Relaxed structures: Pmn21 Ag3PS4(100) on P-3m1 SrMg2Bi2(10-11)

3 cells of Ag3PS4(100) on 3 of SrMg2Bi2(10-11), with [011] along [2-1-1-3]; the film is strained by −1.2% and −2.3% in the plane and +2.0% along its normal. The learned potential PET-MAD placed the film on the substrate, for up to three pairs of terminations. DFT then relaxed up to 6 Å on each side of the interface, with the rest of the substrate held and the rest of the film rigid, and the same atoms of each slab alone.

The interface (54 Ag, 36 Bi, 36 Mg, 18 P, 72 S and 18 Sr atoms), relaxed in r2SCAN+rVV10:
234
Lattice="2.3979 8.9598 0 -14.3874 0 0 0 0 57.6" pbc="T T F"
Mg -11.996 4.413 6.757
Mg -7.2 4.413 6.757
Mg -2.405 4.413 6.757
Bi -9.598 5.909 7.047
Bi -4.802 5.909 7.047
Bi -0.006 5.909 7.047
Sr -11.993 8.332 7.48
Sr -7.198 8.332 7.48
Sr -2.402 8.332 7.48
Bi -11.994 1.738 7.642
Bi -7.198 1.738 7.642
Bi -2.402 1.738 7.642
Mg -9.596 3.174 8.525
Mg -4.8 3.174 8.525
Mg -0.005 3.174 8.525
Mg -9.591 6.266 9.98
Mg -4.795 6.266 9.98
Mg 0.001 6.266 9.98
Bi -11.991 7.78 10.818
Bi -7.195 7.78 10.818
Bi -2.399 7.78 10.818
Sr -11.989 1.259 11.119
Sr -7.194 1.259 11.119
Sr -2.398 1.259 11.119
Bi -9.592 3.685 11.412
Bi -4.796 3.685 11.412
Bi 0 3.685 11.412
Mg -11.989 5.178 12.193
Mg -7.194 5.178 12.193
Mg -2.398 5.178 12.193
Mg -11.989 8.225 13.724
Mg -7.194 8.225 13.724
Mg -2.398 8.225 13.724
Bi -11.989 0.758 14.506
Bi -7.194 0.758 14.506
Bi -2.398 0.758 14.506
Sr -9.592 3.184 14.799
Sr -4.796 3.184 14.799
Sr 0 3.184 14.799
Bi -11.989 5.61 15.092
Bi -7.194 5.61 15.092
Bi -2.398 5.61 15.092
Mg -9.592 7.103 15.874
Mg -4.796 7.103 15.874
Mg 0 7.103 15.874
Mg -11.989 1.19 17.404
Mg -7.194 1.19 17.404
Mg -2.398 1.19 17.404
Bi -9.592 2.683 18.186
Bi -4.796 2.683 18.186
Bi 0 2.683 18.186
Sr -11.989 5.109 18.479
Sr -7.194 5.109 18.479
Sr -2.398 5.109 18.479
Bi -9.592 7.535 18.772
Bi -4.796 7.535 18.772
Bi 0 7.535 18.772
Mg -9.592 0.069 19.554
Mg -4.796 0.069 19.554
Mg 0 0.069 19.554
Mg -9.592 3.115 21.085
Mg -4.796 3.115 21.085
Mg 0 3.115 21.085
Bi -11.989 4.608 21.866
Bi -7.194 4.608 21.866
Bi -2.398 4.608 21.866
Sr 0.035 7.033 22.146
Sr -9.581 7.023 22.223
Sr -4.838 7.049 22.172
Bi -4.775 0.453 22.435
Bi -9.633 0.506 22.534
Bi 0.056 0.52 22.472
Mg -7.175 1.947 23.176
Mg -2.381 1.93 23.21
Mg -11.977 2.087 23.366
Mg -11.978 5.087 24.648
Mg -7.331 4.945 24.77
Mg -2.372 5.111 24.785
Bi 0.034 6.607 25.511
Bi -4.926 6.458 25.605
Bi -9.621 6.508 25.736
Sr -11.929 8.932 25.832
Sr -2.43 8.926 25.853
Bi -7.152 2.311 25.997
Sr -9.654 0.041 26.148
Bi -2.456 2.367 26.14
Bi -12.08 2.641 26.398
Mg -9.443 3.813 26.992
Mg -4.852 3.832 26.961
Mg -0.341 4.165 27.175
Ag -12.079 5.481 27.364
Ag -4.543 7.338 28.203
S -1.932 6.142 28.397
Ag -1.547 1.1 28.525
S -13.379 0.439 28.657
S -8.05 3.68 29.138
S -9.767 0.799 29.341
S -6.383 0.558 29.437
S 1.399 6.904 29.439
S -4.281 3.957 29.52
S -0.817 3.459 29.736
S -9.645 6.475 29.683
P -2.398 4.837 29.849
P -8.053 1.795 29.941
P -11.162 7.809 29.931
Ag -12.79 4.515 30.135
Ag -4.08 1.55 30.206
Ag -7.316 7.446 30.272
Ag -9.717 4.494 31.248
Ag -4.183 7.71 31.154
Ag -0.922 1.577 31.378
Ag -11.257 0.63 31.549
Ag -0.025 6.539 31.615
Ag -5.853 3.543 31.719
S -2.454 5.721 31.692
S -11.215 8.6 31.831
S -2.926 0.11 31.906
S -7.998 2.212 31.928
S -11.727 3.11 31.921
S -6.058 6.08 31.957
S -4.245 2.679 33.527
S -8.931 5.485 33.527
S -3.308 8.475 33.528
S -7.492 8.615 33.521
P -4.005 0.637 33.601
S -0.208 2.684 33.605
P -12.802 3.662 33.612
S 1.395 5.707 33.559
P -7.217 6.582 33.602
Ag -2.192 4.236 33.76
Ag -10.836 7.079 33.877
Ag -7.721 0.858 34.147
S -2.995 0.072 35.315
Ag -11.297 0.55 35.337
S -11.787 3.058 35.315
Ag -5.702 3.537 35.337
S -6.192 6.045 35.315
Ag -0.107 6.523 35.337
Ag -1.033 1.534 35.796
S -8.015 2.721 35.81
Ag -9.825 4.521 35.796
S -2.419 5.708 35.81
Ag -4.23 7.507 35.796
S -11.212 8.695 35.81
S -6.407 0.341 37.489
S -9.877 0.548 37.49
Ag -3.853 1.046 37.496
P -8.085 1.526 37.489
S -0.812 3.327 37.489
S -4.282 3.534 37.49
Ag -12.645 4.033 37.496
P -2.49 4.513 37.489
S -9.604 6.314 37.489
S 1.314 6.521 37.49
Ag -7.05 7.019 37.496
P -11.283 7.499 37.489
Ag -1.033 1.536 39.184
S -8.014 2.723 39.168
Ag -9.825 4.522 39.184
S -2.419 5.709 39.168
Ag -4.23 7.509 39.184
S -11.211 8.696 39.168
Ag -11.296 0.546 39.643
Ag -5.701 3.533 39.643
Ag -0.106 6.519 39.643
S -2.993 0.069 39.672
S -11.785 3.055 39.672
S -6.19 6.042 39.672
P -4.034 0.676 41.346
Ag -7.682 1.449 41.344
S -4.095 2.727 41.344
S -0.25 2.723 41.345
P -12.827 3.663 41.346
Ag -2.086 4.436 41.344
S -9.042 5.71 41.345
S 1.5 5.713 41.344
P -7.232 6.649 41.346
Ag -10.879 7.422 41.344
S -7.292 8.7 41.344
S -3.447 8.696 41.345
S -2.995 0.072 43.022
Ag -11.297 0.55 43.044
S -11.787 3.058 43.022
Ag -5.702 3.537 43.044
S -6.192 6.045 43.022
Ag -0.107 6.523 43.044
Ag -1.033 1.534 43.503
S -8.015 2.721 43.517
Ag -9.825 4.521 43.503
S -2.419 5.708 43.517
Ag -4.23 7.507 43.503
S -11.212 8.695 43.517
S -6.407 0.341 45.196
S -9.877 0.548 45.197
Ag -3.853 1.046 45.203
P -8.085 1.526 45.196
S -0.812 3.327 45.196
S -4.282 3.534 45.197
Ag -12.645 4.033 45.203
P -2.49 4.513 45.196
S -9.604 6.314 45.196
S 1.314 6.521 45.197
Ag -7.05 7.019 45.203
P -11.283 7.499 45.196
S -8.022 2.817 46.819
S -2.427 5.804 46.819
S -11.219 8.79 46.819
Ag -0.92 1.746 47.192
Ag -9.712 4.732 47.192
Ag -4.117 7.719 47.192
S -2.923 0.163 47.422
Ag -11.306 0.595 47.371
S -11.715 3.15 47.422
Ag -5.71 3.582 47.371
S -6.12 6.136 47.422
Ag -0.115 6.568 47.371
Ag -7.275 1.187 48.457
Ag -1.68 4.174 48.457
Ag -10.472 7.16 48.457
S -3.935 2.82 48.949
S -12.728 5.806 48.949
S -7.133 8.793 48.949
P -3.834 0.752 49.202
P -12.626 3.738 49.202
P -7.031 6.725 49.202
S -0.01 2.755 49.483
S -8.802 5.742 49.483
S -3.207 8.729 49.483
Ag -10.757 1.335 50.239
Ag -5.162 4.322 50.239
Ag 0.433 7.308 50.239
S -2.678 0.496 50.841
S -11.47 3.483 50.841
S -5.875 6.47 50.841

The strained slab of Pmn21 Ag3PS4(100) alone (54 Ag, 18 P and 72 S atoms), relaxed in r2SCAN+rVV10:
144
Lattice="2.3979 8.9598 0 -14.3874 0 0 0 0 36" pbc="T T F"
S -7.45 2.792 6.593
S -1.854 5.78 6.591
S -10.648 8.765 6.593
Ag -0.079 1.581 7.172
Ag -8.871 4.567 7.172
Ag -3.276 7.555 7.171
S -9.714 0.745 7.881
S -4.118 3.732 7.882
S 1.476 6.718 7.882
P -7.915 1.673 8.207
P -2.319 4.661 8.206
P -11.112 7.646 8.207
S -6.249 0.439 8.481
S -0.654 3.425 8.481
S -9.446 6.412 8.481
Ag -3.861 1.559 8.946
Ag -12.653 4.546 8.945
Ag -7.058 7.532 8.945
S -7.928 2.739 10.007
S -2.333 5.725 10.007
S -11.125 8.712 10.007
Ag -11.107 0.579 10.098
Ag -0.985 1.539 10.062
Ag -5.511 3.565 10.098
Ag -9.777 4.526 10.062
Ag 0.083 6.552 10.098
Ag -4.182 7.513 10.061
S -2.915 0.041 10.606
S -11.708 3.027 10.606
S -6.112 6.014 10.605
S -4.171 2.743 12.146
S 1.424 5.73 12.146
S -7.368 8.717 12.146
P -4.016 0.691 12.244
Ag -7.743 1.453 12.2
S -0.234 2.746 12.24
P -12.808 3.678 12.244
Ag -2.148 4.44 12.2
S -9.026 5.732 12.24
P -7.213 6.664 12.244
Ag -10.94 7.426 12.2
S -3.431 8.719 12.24
S -2.98 0.086 13.916
Ag -11.282 0.565 13.938
S -11.773 3.073 13.916
Ag -5.687 3.551 13.938
S -6.177 6.06 13.916
Ag -0.092 6.538 13.938
Ag -1.018 1.549 14.397
S -8 2.736 14.411
Ag -9.811 4.536 14.397
S -2.405 5.723 14.411
Ag -4.216 7.522 14.397
S -11.197 8.709 14.411
S -6.392 0.355 16.09
S -9.862 0.562 16.091
Ag -3.838 1.061 16.097
P -8.071 1.541 16.09
S -0.797 3.342 16.09
S -4.267 3.549 16.091
Ag -12.63 4.048 16.097
P -2.476 4.527 16.09
S -9.589 6.328 16.09
S 1.328 6.535 16.091
Ag -7.035 7.034 16.097
P -11.268 7.514 16.09
Ag -1.018 1.55 17.785
S -7.999 2.737 17.769
Ag -9.811 4.537 17.785
S -2.404 5.724 17.769
Ag -4.216 7.524 17.785
S -11.196 8.71 17.769
Ag -11.281 0.561 18.244
Ag -5.686 3.547 18.244
Ag -0.091 6.534 18.244
S -2.978 0.084 18.273
S -11.77 3.07 18.273
S -6.175 6.057 18.273
P -4.02 0.691 19.947
Ag -7.667 1.464 19.944
S -4.08 2.741 19.944
S -0.235 2.738 19.946
P -12.812 3.678 19.947
Ag -2.072 4.45 19.944
S -9.027 5.724 19.946
S 1.515 5.728 19.944
P -7.217 6.664 19.947
Ag -10.864 7.437 19.944
S -7.278 8.714 19.944
S -3.432 8.711 19.946
S -2.98 0.086 21.623
Ag -11.282 0.565 21.645
S -11.773 3.073 21.623
Ag -5.687 3.551 21.645
S -6.177 6.06 21.623
Ag -0.092 6.538 21.645
Ag -1.018 1.549 22.104
S -8 2.736 22.118
Ag -9.811 4.536 22.104
S -2.405 5.723 22.118
Ag -4.216 7.522 22.104
S -11.197 8.709 22.118
S -6.392 0.355 23.797
S -9.862 0.562 23.798
Ag -3.838 1.061 23.803
P -8.071 1.541 23.797
S -0.797 3.342 23.797
S -4.267 3.549 23.798
Ag -12.63 4.048 23.803
P -2.476 4.527 23.797
S -9.589 6.328 23.797
S 1.328 6.535 23.798
Ag -7.035 7.034 23.803
P -11.268 7.514 23.797
S -8.007 2.832 25.42
S -2.412 5.818 25.42
S -11.204 8.805 25.42
Ag -0.905 1.76 25.793
Ag -9.697 4.747 25.793
Ag -4.102 7.733 25.793
S -2.908 0.178 26.023
Ag -11.291 0.61 25.972
S -11.701 3.164 26.023
Ag -5.696 3.596 25.972
S -6.105 6.151 26.023
Ag -0.101 6.583 25.972
Ag -7.26 1.202 27.058
Ag -1.665 4.189 27.058
Ag -10.457 7.175 27.058
S -3.921 2.834 27.55
S -12.713 5.821 27.55
S -7.118 8.808 27.55
P -3.819 0.766 27.803
P -12.612 3.753 27.803
P -7.016 6.739 27.803
S 0.005 2.77 28.084
S -8.788 5.756 28.084
S -3.193 8.743 28.084
Ag -10.742 1.35 28.84
Ag -5.147 4.336 28.84
Ag 0.448 7.323 28.84
S -2.663 0.511 29.442
S -11.455 3.498 29.442
S -5.86 6.484 29.442
